Relaxed structures from a DFT study of the ligand transfer F* + Zn(CH3)2 → CH3* + ZnF(CH3), which hands CH3 to a top Zn atom (originally bonded to 4 F and 1 O) on fluorinated wurtzite ZnO(10-10), with 11.9 F per nm²

They can include metastable forms and reference structures, such as a clean host or a free molecule. Learned potentials proposed many of the starting structures, and made any amorphous part.

A slab (C2F32H6O48Zn65), relaxed in r2SCAN+rVV10 with the first 72 atoms held:
153
Lattice="12.232 0 0 -5.4269 10.9622 0 0 0 30" pbc="T T F"
F 7.604 2.604 6
F 3.189 5.344 6
F -1.225 8.085 6
F 6.592 10.825 6
F 5.708 0.108 6.566
F 1.293 2.848 6.566
F 9.11 5.589 6.566
F 4.696 8.329 6.566
Zn 0.763 1.065 7.164
Zn 8.58 3.806 7.164
Zn 4.166 6.546 7.164
Zn -0.249 9.287 7.164
Zn 6.806 1.475 7.353
Zn 2.391 4.216 7.353
Zn -2.023 6.957 7.353
Zn 5.794 9.697 7.353
O 2.419 0.333 7.753
O 10.237 3.073 7.753
O 5.822 5.814 7.753
O 1.407 8.554 7.753
F 8.484 0.379 7.923
F 4.069 3.119 7.923
F -0.345 5.86 7.923
F 7.472 8.6 7.923
O 11.643 0.29 8.563
Zn 10.093 1.431 8.645
O 7.228 3.031 8.563
Zn 5.678 4.171 8.645
O 2.813 5.771 8.563
Zn 1.264 6.912 8.645
O -1.601 8.512 8.563
Zn -3.151 9.652 8.645
Zn 3.641 1.34 8.679
Zn -0.774 4.081 8.679
Zn 7.043 6.822 8.679
Zn 2.629 9.562 8.679
F 5.519 0.695 8.988
F 1.105 3.436 8.988
F 8.922 6.176 8.988
F 4.507 8.917 8.988
Zn 12.2 0.006 10.413
Zn 7.785 2.747 10.413
Zn 3.371 5.487 10.413
Zn -1.044 8.228 10.413
O 9.46 1.704 10.505
O 5.045 4.444 10.505
O 0.63 7.185 10.505
O -3.784 9.925 10.505
O 3.331 1.725 10.573
O -1.083 4.466 10.573
O 6.734 7.206 10.573
O 2.319 9.947 10.573
Zn 6.114 0.017 10.766
Zn 1.699 2.757 10.766
Zn -2.716 5.498 10.766
Zn 5.102 8.238 10.766
Zn 9.171 0.023 11.44
Zn 10.832 2.724 11.447
Zn 4.756 2.763 11.44
Zn 0.342 5.504 11.44
Zn 6.417 5.465 11.447
Zn -4.073 8.244 11.44
Zn 2.002 8.205 11.447
Zn -2.412 10.946 11.447
O 0.27 1.677 11.48
O 6.446 1.766 11.519
O 8.087 4.417 11.48
O 2.031 4.507 11.519
O -2.384 7.247 11.519
O 3.673 7.158 11.48
O -0.742 9.898 11.48
O 5.433 9.988 11.519
O 2.478 0.298 13.34
O 8.667 0.395 13.314
Zn 0.79 1.327 13.348
O 4.253 3.129 13.307
Zn 8.617 4.047 13.339
O 5.88 5.763 13.336
O -0.161 5.862 13.318
Zn 4.19 6.789 13.34
O 1.477 8.508 13.349
O 7.652 8.615 13.306
Zn -0.192 9.563 13.342
Zn 6.995 1.425 13.384
O 10.305 3.027 13.357
Zn 2.568 4.143 13.375
Zn -1.828 6.899 13.368
Zn 5.972 9.631 13.373
Zn 3.918 1.372 14.046
Zn 7.318 6.856 14.021
Zn 2.909 9.6 14.046
Zn -0.508 4.123 14.082
O 5.563 0.35 14.214
O 1.131 3.08 14.214
O 8.955 5.814 14.157
O 4.536 8.546 14.187
O 11.654 0.342 14.321
O 2.834 5.81 14.335
O -1.539 8.564 14.314
O 7.292 3.072 14.384
Zn 5.6 4.095 14.414
Zn 1.158 6.849 14.445
Zn -3.225 9.577 14.41
Zn 9.979 1.374 14.459
F 3.347 2.052 15.827
F 6.713 7.453 15.817
F 2.314 10.275 15.83
F -1.114 4.805 15.877
Zn 9.231 5.486 16.048
Zn 1.454 2.681 16.099
Zn 4.835 8.119 16.065
Zn 0.431 10.947 16.117
Zn 0.075 0.018 16.151
Zn 3.461 5.502 16.182
Zn -0.923 8.301 16.186
O -3.8 9.864 16.242
O 9.438 1.636 16.337
Zn 7.925 2.831 16.264
O 5.035 4.391 16.255
O 0.592 7.118 16.304
F -2.654 7.319 16.654
F 5.272 9.896 16.788
F 6.294 1.757 16.898
F 1.85 4.461 16.865
O -0.809 9.961 17.044
O 0.311 1.631 17.065
O 8.053 4.529 17.094
O 3.651 7.144 17.067
Zn 4.617 2.844 17.482
Zn 0.168 5.534 17.517
Zn 7.988 8.335 17.465
Zn 3.612 10.957 17.461
Zn 6.332 5.23 17.617
Zn -2.475 10.682 17.633
Zn 10.867 2.25 17.713
Zn 1.985 7.845 17.668
F 3.517 1.486 18.263
F -0.8 4.026 18.287
F 6.874 6.991 18.268
F 2.463 9.637 18.253
H -1.56 6.705 18.599
F 10.154 0.818 18.794
F 5.38 4.028 18.811
F 1.131 6.562 18.837
F -3.463 9.496 18.807
H 8.053 2.372 18.965
Zn 9.213 4.671 19.354
C -2.148 6.397 19.477
H -2.821 7.233 19.684
C 8.348 3.001 19.812
H 7.417 3.266 20.324
H -1.435 6.345 20.305
H 8.943 2.381 20.483

A slab (C2F32H6O48Zn65), relaxed in r2SCAN+rVV10 with the first 72 atoms held:
153
Lattice="12.232 0 0 -5.4269 10.9622 0 0 0 30" pbc="T T F"
F 7.604 2.604 6
F 3.189 5.344 6
F -1.225 8.085 6
F 6.592 10.825 6
F 5.708 0.108 6.566
F 1.293 2.848 6.566
F 9.11 5.589 6.566
F 4.696 8.329 6.566
Zn 0.763 1.065 7.164
Zn 8.58 3.806 7.164
Zn 4.166 6.546 7.164
Zn -0.249 9.287 7.164
Zn 6.806 1.475 7.353
Zn 2.391 4.216 7.353
Zn -2.023 6.957 7.353
Zn 5.794 9.697 7.353
O 2.419 0.333 7.753
O 10.237 3.073 7.753
O 5.822 5.814 7.753
O 1.407 8.554 7.753
F 8.484 0.379 7.923
F 4.069 3.119 7.923
F -0.345 5.86 7.923
F 7.472 8.6 7.923
O 11.643 0.29 8.563
Zn 10.093 1.431 8.645
O 7.228 3.031 8.563
Zn 5.678 4.171 8.645
O 2.813 5.771 8.563
Zn 1.264 6.912 8.645
O -1.601 8.512 8.563
Zn -3.151 9.652 8.645
Zn 3.641 1.34 8.679
Zn -0.774 4.081 8.679
Zn 7.043 6.822 8.679
Zn 2.629 9.562 8.679
F 5.519 0.695 8.988
F 1.105 3.436 8.988
F 8.922 6.176 8.988
F 4.507 8.917 8.988
Zn 12.2 0.006 10.413
Zn 7.785 2.747 10.413
Zn 3.371 5.487 10.413
Zn -1.044 8.228 10.413
O 9.46 1.704 10.505
O 5.045 4.444 10.505
O 0.63 7.185 10.505
O -3.784 9.925 10.505
O 3.331 1.725 10.573
O -1.083 4.466 10.573
O 6.734 7.206 10.573
O 2.319 9.947 10.573
Zn 6.114 0.017 10.766
Zn 1.699 2.757 10.766
Zn -2.716 5.498 10.766
Zn 5.102 8.238 10.766
Zn 9.171 0.023 11.44
Zn 10.832 2.724 11.447
Zn 4.756 2.763 11.44
Zn 0.342 5.504 11.44
Zn 6.417 5.465 11.447
Zn -4.073 8.244 11.44
Zn 2.002 8.205 11.447
Zn -2.412 10.946 11.447
O 0.27 1.677 11.48
O 6.446 1.766 11.519
O 8.087 4.417 11.48
O 2.031 4.507 11.519
O -2.384 7.247 11.519
O 3.673 7.158 11.48
O -0.742 9.898 11.48
O 5.433 9.988 11.519
O 2.48 0.294 13.341
O 8.664 0.388 13.309
Zn 0.796 1.326 13.348
O 10.302 3.032 13.345
O 4.25 3.131 13.308
Zn 8.614 4.056 13.341
O 5.883 5.774 13.341
O -0.163 5.869 13.313
Zn 4.199 6.807 13.347
O 1.476 8.518 13.344
O 7.655 8.61 13.306
Zn -0.204 9.556 13.343
Zn 6.988 1.409 13.378
Zn 2.569 4.149 13.377
Zn -1.842 6.893 13.375
Zn 5.976 9.627 13.374
Zn 3.913 1.377 14.047
Zn 7.318 6.859 14.048
Zn -0.503 4.12 14.059
Zn 2.909 9.599 14.057
O 5.552 0.344 14.217
O 1.133 3.08 14.215
O 8.952 5.812 14.189
O 4.542 8.559 14.214
O 11.675 0.33 14.334
O 7.266 3.072 14.345
O 2.845 5.816 14.336
O -1.555 8.563 14.319
Zn 10 1.364 14.423
Zn 5.587 4.107 14.42
Zn 1.17 6.853 14.422
Zn -3.241 9.583 14.422
F 3.328 2.046 15.83
F -1.104 4.794 15.848
F 6.726 7.515 15.828
F 2.301 10.271 15.836
Zn 1.444 2.692 16.108
Zn 9.228 5.444 16.085
Zn 4.859 8.173 16.109
Zn 0.415 10.932 16.114
Zn 0.084 0.033 16.182
Zn 7.903 2.798 16.2
Zn 3.49 5.535 16.186
Zn -0.939 8.299 16.18
O 9.445 1.647 16.274
O 5.038 4.395 16.271
O 0.605 7.145 16.275
O -3.793 9.867 16.266
F -2.607 7.264 16.729
F 6.289 1.737 16.893
F 1.869 4.476 16.862
F 5.261 9.956 16.88
O 0.248 1.68 17.063
O 8.055 4.448 17.082
O 3.63 7.189 17.055
O -0.797 9.94 17.075
Zn 0.196 5.567 17.436
Zn 9.017 0.082 17.469
Zn 4.621 2.845 17.478
Zn 8.04 8.319 17.521
Zn 1.974 7.909 17.647
Zn -2.46 10.683 17.648
Zn 10.82 2.385 17.659
Zn 6.394 5.182 17.665
F 3.515 1.493 18.262
F -0.813 4.149 18.273
F 6.888 6.972 18.262
F 2.487 9.684 18.265
F 9.836 1.196 18.827
F 5.434 3.968 18.828
F 1.056 6.645 18.823
F -3.481 9.545 18.836
H -2.685 6.044 19.063
H -1.695 7.532 19.158
C -2.102 6.69 19.729
H -2.794 7.114 20.461
Zn -0.69 5.671 20.566
H 0.936 3.773 20.855
C 0.65 4.635 21.464
H 1.546 5.237 21.632
H 0.304 4.263 22.43

A slab (CF31H3O48Zn64), relaxed in r2SCAN+rVV10 with the first 72 atoms held:
147
Lattice="12.232 0 0 -5.4269 10.9622 0 0 0 30" pbc="T T F"
F 7.604 2.604 6
F 3.189 5.344 6
F -1.225 8.085 6
F 6.592 10.825 6
F 5.708 0.108 6.566
F 1.293 2.848 6.566
F 9.11 5.589 6.566
F 4.696 8.329 6.566
Zn 0.763 1.065 7.164
Zn 8.58 3.806 7.164
Zn 4.166 6.546 7.164
Zn -0.249 9.287 7.164
Zn 6.806 1.475 7.353
Zn 2.391 4.216 7.353
Zn -2.023 6.957 7.353
Zn 5.794 9.697 7.353
O 2.419 0.333 7.753
O 10.237 3.073 7.753
O 5.822 5.814 7.753
O 1.407 8.554 7.753
F 8.484 0.379 7.923
F 4.069 3.119 7.923
F -0.345 5.86 7.923
F 7.472 8.6 7.923
O 11.643 0.29 8.563
Zn 10.093 1.431 8.645
O 7.228 3.031 8.563
Zn 5.678 4.171 8.645
O 2.813 5.771 8.563
Zn 1.264 6.912 8.645
O -1.601 8.512 8.563
Zn -3.151 9.652 8.645
Zn 3.641 1.34 8.679
Zn -0.774 4.081 8.679
Zn 7.043 6.822 8.679
Zn 2.629 9.562 8.679
F 5.519 0.695 8.988
F 1.105 3.436 8.988
F 8.922 6.176 8.988
F 4.507 8.917 8.988
Zn 12.2 0.006 10.413
Zn 7.785 2.747 10.413
Zn 3.371 5.487 10.413
Zn -1.044 8.228 10.413
O 9.46 1.704 10.505
O 5.045 4.444 10.505
O 0.63 7.185 10.505
O -3.784 9.925 10.505
O 3.331 1.725 10.573
O -1.083 4.466 10.573
O 6.734 7.206 10.573
O 2.319 9.947 10.573
Zn 6.114 0.017 10.766
Zn 1.699 2.757 10.766
Zn -2.716 5.498 10.766
Zn 5.102 8.238 10.766
Zn 9.171 0.023 11.44
Zn 10.832 2.724 11.447
Zn 4.756 2.763 11.44
Zn 0.342 5.504 11.44
Zn 6.417 5.465 11.447
Zn -4.073 8.244 11.44
Zn 2.002 8.205 11.447
Zn -2.412 10.946 11.447
O 0.27 1.677 11.48
O 6.446 1.766 11.519
O 8.087 4.417 11.48
O 2.031 4.507 11.519
O -2.384 7.247 11.519
O 3.673 7.158 11.48
O -0.742 9.898 11.48
O 5.433 9.988 11.519
O 2.489 0.303 13.344
O 8.634 0.359 13.304
O 10.279 3.011 13.312
O 4.249 3.139 13.305
Zn 8.616 4.062 13.343
O -0.177 5.834 13.349
O 5.894 5.792 13.34
Zn 4.203 6.819 13.349
O 1.456 8.483 13.342
O 7.675 8.62 13.309
Zn -0.207 9.547 13.348
Zn 0.811 1.349 13.353
Zn 6.98 1.414 13.375
Zn 2.571 4.166 13.378
Zn -1.832 6.898 13.373
Zn 6 9.646 13.365
Zn 7.335 6.865 14.037
Zn 3.916 1.391 14.058
Zn -0.533 4.085 14.085
Zn 2.891 9.569 14.052
O 5.55 0.341 14.213
O 1.14 3.101 14.215
O 8.969 5.816 14.211
O 4.561 8.579 14.186
O 11.687 0.347 14.33
O 7.246 3.088 14.324
O 2.861 5.824 14.344
O -1.554 8.554 14.348
Zn 9.988 1.344 14.371
Zn 5.571 4.129 14.415
Zn -3.227 9.6 14.429
Zn 1.168 6.826 14.459
F 3.328 2.083 15.832
F 6.778 7.56 15.822
F -1.362 4.242 15.892
F 2.242 10.082 15.858
Zn 1.464 2.827 16.132
Zn 9.236 5.432 16.095
Zn 4.912 8.25 16.076
Zn 0.426 10.921 16.103
Zn 0.125 0.118 16.182
O 9.357 1.602 16.193
Zn 7.847 2.807 16.179
Zn 3.511 5.596 16.21
Zn -0.911 8.27 16.204
O 5.053 4.426 16.269
O 0.636 7.129 16.316
O -3.785 9.907 16.275
F -2.555 7.208 16.844
F 6.25 1.74 16.872
F 5.318 10.013 16.894
O 0.209 1.798 17.007
F 1.992 4.516 16.956
O 3.683 7.276 17.02
O 8.066 4.425 17.107
O -0.772 9.923 17.075
Zn 10.734 2.508 17.412
Zn 9.074 0.153 17.499
Zn 4.584 2.863 17.458
Zn 8.03 8.328 17.46
Zn 2.07 8.093 17.591
Zn 6.398 5.168 17.669
Zn -2.42 10.657 17.669
Zn 0.244 5.816 17.76
F 3.495 1.487 18.258
H -1.856 4.344 18.327
F 6.945 6.949 18.251
F 2.568 9.83 18.335
C -0.829 4.494 18.711
F 9.866 1.394 18.756
H -0.24 3.566 18.779
F 5.403 3.967 18.823
F -3.38 9.427 18.822
F 1.193 7.067 18.928
H -0.99 4.791 19.75
